Relaxed crystal structures

BaGa2Ge2 (P-3m1), relaxed in r2SCAN:
{"group": "P-3m1", "cell": {"a": 4.307, "c": 7.741}, "sites": [["Ba", "1a", 0, 0, 0], ["Ga", "2d", "1/3", "2/3", 0.3683], ["Ge", "2d", "1/3", "2/3", 0.7143]]}

SrAl2Sn2 (P-3m1), relaxed in r2SCAN:
{"group": "P-3m1", "cell": {"a": 4.532, "c": 7.894}, "sites": [["Sr", "1a", 0, 0, 0], ["Al", "2d", "1/3", "2/3", 0.3749], ["Sn", "2d", "1/3", "2/3", 0.7321]]}
